Relaxed crystal structures

TbFe8Al4 (I4/mmm), relaxed in r2SCAN:
{"group": "I4/mmm", "cell": {"a": 8.552, "c": 4.966}, "sites": [["Tb", "2a", 0, 0, 0], ["Fe", "8f", 0.25, 0.25, 0.25], ["Fe", "8j", 0.2769, 0.5, 0], ["Al", "8i", 0.3471, 0, 0]]}
